Relaxed point defects in Be3WN4 (Pmn21)

Each is one defect in a periodic cell, named by the atoms that it adds and removes. Nearby atoms may have rearranged, and its site needn't be the most stable one. Unless it was free, the lattice is the bulk crystal's, which may come from another functional.

Ga in place of one Be atom (Be47GaN64W16, charge +1), loosely relaxed in r2SCAN:
128
Lattice="-5.9276 0 9.3825 5.9276 0 9.3825 -5.9276 10.2389 0" pbc="T T T"
Be -1.527 1.743 2.347
Be -2.974 4.181 2.343
Be -4.458 6.847 2.35
W -5.954 9.347 2.374
N -1.538 3.388 2.938
N -2.969 5.96 2.859
N -4.394 8.502 2.942
N -0.11 0.888 2.981
W -2.963 0.842 4.732
Be -0.029 0.92 4.738
Be -4.433 3.381 4.69
Be -1.495 3.386 4.701
W -2.968 5.964 4.723
Be -5.93 6.061 4.688
Be -7.427 8.487 4.706
Be -4.443 8.489 4.706
N -0.005 4.292 5.22
N -5.932 9.391 5.216
N -1.427 1.748 5.286
N 1.42 1.742 5.256
N -2.966 4.182 5.277
N -4.509 6.855 5.284
N -1.429 6.856 5.289
N -2.96 9.275 5.299
Be -4.472 1.747 7.021
Be -1.456 1.749 7.024
Be 1.459 1.745 7.048
Be -2.964 4.174 7.028
Be -7.399 6.855 7.045
Be -4.462 6.854 7.04
Be -1.472 6.854 7.043
Be -8.89 9.266 7.012
Be -2.963 9.264 7.05
W -5.932 4.28 7.059
W -0.004 4.278 7.084
W -5.926 9.387 7.078
N -2.944 0.822 7.498
N 2.963 0.837 7.522
N -2.967 5.955 7.548
N 0.003 0.937 7.621
N -4.391 3.382 7.613
N -1.545 3.376 7.632
N 1.54 3.376 7.627
N -5.93 6.056 7.627
N -0.001 6.059 7.633
N -7.469 8.494 7.631
N -4.389 8.491 7.635
N -1.536 8.492 7.633
W -2.938 0.827 9.346
Be -5.951 0.932 9.344
Be -4.43 3.408 9.346
W 2.964 0.844 9.391
Be 0.008 0.941 9.377
Be -7.426 3.38 9.387
Be -1.499 3.38 9.385
Be 1.496 3.378 9.386
W -8.894 5.964 9.415
W -2.968 5.963 9.408
Be -5.929 6.079 9.375
Be -0.003 6.068 9.384
Be -10.362 8.493 9.379
Be -7.416 8.49 9.384
Be -4.435 8.496 9.388
Be -1.502 8.492 9.381
N -4.503 1.74 9.864
N -5.927 4.287 9.904
N -0.001 4.275 9.896
N -5.93 9.4 9.895
N -0.003 9.394 9.901
N -1.433 1.728 9.969
N 1.43 1.734 9.968
N 4.499 1.735 9.972
N -2.971 4.181 9.975
N 2.963 4.182 9.972
N -7.356 6.863 9.975
N -4.504 6.861 9.976
N -1.43 6.857 9.974
N 1.422 6.863 9.977
N -8.894 9.313 9.969
N -2.965 9.308 9.966
Be -1.429 1.728 11.739
Be 1.475 1.735 11.733
Be -2.936 4.234 11.73
Be -1.482 6.838 11.73
Be -7.415 6.873 11.731
Be -4.451 6.87 11.729
Be -8.875 9.269 11.734
Be -2.976 9.298 11.724
Ga -4.436 1.734 11.774
W -5.956 4.318 11.759
W -0.004 4.268 11.758
W -5.928 9.392 11.756
N -2.959 5.965 12.246
N -2.858 0.776 12.311
N 2.953 0.84 12.251
N 0.015 0.935 12.316
N -1.543 3.371 12.318
N 1.54 3.377 12.316
N -5.947 6.088 12.321
N -0.003 6.052 12.313
N -7.467 8.493 12.323
N -4.39 8.5 12.315
N -1.557 8.47 12.32
N -4.373 3.514 12.378
Be 0.013 0.941 14.07
Be -4.431 3.421 14.135
Be -1.493 3.385 14.079
W -2.962 5.967 14.114
Be -5.936 6.071 14.09
Be -7.415 8.484 14.078
Be -4.433 8.495 14.072
W -2.94 0.83 14.195
N -0.002 4.282 14.579
N -5.927 9.395 14.581
N -1.4 1.746 14.682
N 1.424 1.74 14.662
N -2.954 4.188 14.68
N -4.505 6.859 14.666
N -1.425 6.857 14.671
N -2.964 9.291 14.652
Be -1.451 1.748 16.433
Be -2.96 4.175 16.431
Be -4.46 6.855 16.426
W -5.928 9.383 16.443
N -2.966 5.958 16.937
N 0.001 0.928 16.998
N -1.534 3.379 17.018
N -4.387 8.498 17.009
